Relaxed surfaces of Sm2LaBa3Li3O9 (C2221)

Miller indices refer to the conventional cell with roughly a = 10.7 Å, b = 11.4 Å, c = 9.0 Å. A slab's termination, or an adsorbate's site, needn't be the most stable one. Unless it was free, the lattice is the bulk crystal's, which may come from another functional.

A (010) slab (12 Ba, 4 La, 12 Li, 36 O and 8 Sm atoms), relaxed in r2SCAN+rVV10 with the first 18 atoms held:
72
Lattice="9.0426 0 0 0 10.7444 0 0 0 27.1955" pbc="T T F"
O 8.345 0.056 12.128
O 5.21 3.64 12.13
O 8.367 3.586 12.12
O 8.354 7.104 12.13
O 5.197 7.158 12.12
O 5.219 10.689 12.128
Ba 2.261 0 13.538
Ba 2.288 3.587 13.521
Ba 2.233 7.157 13.521
Ba 6.809 1.785 13.675
Ba 6.782 5.372 13.658
Ba 6.755 8.959 13.675
O 0.688 1.732 15.066
O 3.845 1.786 15.075
O 3.824 5.316 15.068
O 0.697 5.428 15.068
O 0.676 8.959 15.075
O 3.833 9.013 15.066
Ba 6.782 0 8.341
Ba 6.865 3.598 8.357
Ba 6.699 7.146 8.357
Li 2.261 0 8.937
Li 2.242 3.656 9.035
Li 2.28 7.088 9.035
O 0.341 0.054 9.162
O 0.317 3.59 9.204
O 4.168 3.642 9.184
O 0.353 7.102 9.184
O 4.204 7.154 9.204
O 4.18 10.69 9.162
O 6.801 1.795 9.994
O 6.782 5.372 10.032
O 6.763 8.95 9.994
La 4.35 1.795 10.737
La 0.172 8.949 10.737
Sm 0.124 1.806 10.752
Sm 0.135 5.362 10.757
Sm 4.386 5.382 10.757
Sm 4.398 8.938 10.752
Li 6.782 0 11.197
Li 6.782 3.612 11.207
Li 6.782 7.133 11.207
O 2.261 5.372 11.486
O 2.203 1.801 11.563
O 2.319 8.944 11.563
O 6.724 3.572 15.632
O 6.84 7.173 15.632
O 6.782 0 15.709
Li 2.261 1.76 15.989
Li 2.261 5.372 15.999
Li 2.261 8.984 15.989
Sm 4.656 0.01 16.439
Sm 4.645 3.566 16.443
Sm 8.919 7.179 16.443
Sm 8.908 10.734 16.439
La 8.871 3.577 16.459
La 4.693 7.167 16.459
O 2.261 0 17.164
O 2.279 3.577 17.202
O 2.242 7.167 17.202
O 8.69 1.73 18.011
O 4.838 1.782 17.992
O 4.863 5.318 18.034
O 8.701 5.427 18.034
O 4.874 9.015 18.011
O 8.726 8.962 17.992
Li 6.763 1.716 18.161
Li 6.801 9.029 18.161
Li 6.782 5.372 18.259
Ba 2.343 1.774 18.838
Ba 2.178 8.971 18.838
Ba 2.261 5.372 18.854

A (010) slab (18 Ba, 6 La, 18 Li, 54 O and 12 Sm atoms), relaxed in r2SCAN+rVV10 with the first 42 atoms held:
108
Lattice="9.0426 0 0 0 10.7444 0 0 0 32.9533" pbc="T T F"
Ba 2.261 0 13.538
Ba 2.288 3.587 13.521
Ba 2.233 7.157 13.521
Ba 6.809 1.785 13.675
Ba 6.782 5.372 13.658
Ba 6.755 8.959 13.675
O 0.688 1.732 15.066
O 3.845 1.786 15.075
O 3.824 5.316 15.068
O 0.697 5.428 15.068
O 0.676 8.959 15.075
O 3.833 9.013 15.066
O 6.782 0 15.785
O 6.747 3.57 15.763
O 6.817 7.175 15.763
Li 2.267 1.763 16.115
Li 2.261 5.372 16.123
Li 2.254 8.981 16.115
Sm 4.521 0.019 16.477
La 0 3.581 16.477
Sm 4.521 3.559 16.477
Sm 0 7.185 16.477
La 4.521 7.164 16.477
Sm 0 10.725 16.477
Li 6.775 1.763 16.838
Li 6.782 5.372 16.83
Li 6.789 8.981 16.838
O 2.261 0 17.169
O 2.296 3.57 17.19
O 2.225 7.175 17.19
O 8.354 1.732 17.887
O 5.197 1.786 17.878
O 5.219 5.316 17.885
O 8.345 5.428 17.885
O 5.21 9.013 17.887
O 8.367 8.959 17.878
Ba 2.233 1.785 19.278
Ba 2.261 5.372 19.295
Ba 2.288 8.959 19.278
Ba 6.782 0 19.416
Ba 6.755 3.587 19.433
Ba 6.809 7.157 19.433
Ba 6.782 0 8.324
Ba 6.862 3.601 8.346
Ba 6.702 7.144 8.346
Li 2.261 0 8.88
Li 2.245 3.665 9.003
Li 2.276 7.079 9.003
O 0.349 0.058 9.128
O 4.172 10.686 9.128
O 0.325 3.593 9.182
O 4.171 3.649 9.158
O 0.351 7.095 9.158
O 4.197 7.151 9.182
O 6.799 1.794 9.979
O 6.782 5.372 10.029
O 6.765 8.95 9.979
Sm 0.133 1.806 10.725
La 4.334 1.792 10.71
Sm 0.141 5.36 10.737
Sm 4.38 5.384 10.737
Sm 4.389 8.939 10.725
La 0.187 8.953 10.71
Li 6.782 0 11.18
Li 6.772 3.604 11.197
Li 6.792 7.14 11.197
O 2.261 5.372 11.47
O 2.2 1.803 11.552
O 2.321 8.942 11.552
O 8.366 0.051 12.094
O 5.178 3.63 12.111
O 8.371 3.579 12.098
O 8.386 7.115 12.111
O 5.193 7.165 12.098
O 5.198 10.693 12.094
O 3.865 3.63 20.842
O 0.656 7.115 20.842
O 0.677 0.051 20.859
O 0.672 3.579 20.855
O 3.85 7.165 20.855
O 3.845 10.693 20.859
O 6.843 1.803 21.401
O 6.721 8.942 21.401
O 6.782 5.372 21.483
Li 2.261 0 21.773
Li 2.271 3.604 21.757
Li 2.25 7.14 21.757
La 4.708 1.792 22.244
Sm 8.91 1.806 22.228
Sm 4.663 5.384 22.216
Sm 8.901 5.36 22.216
Sm 4.654 8.939 22.228
La 8.856 8.953 22.244
O 2.261 5.372 22.924
O 2.244 1.794 22.974
O 2.277 8.95 22.974
O 8.693 0.058 23.825
O 4.872 3.649 23.795
O 8.718 3.593 23.771
O 8.692 7.095 23.795
O 4.846 7.151 23.771
O 4.871 10.686 23.825
Li 6.797 3.665 23.95
Li 6.767 7.079 23.95
Li 6.782 0 24.074
Ba 2.261 0 24.629
Ba 2.18 3.601 24.607
Ba 2.341 7.144 24.607
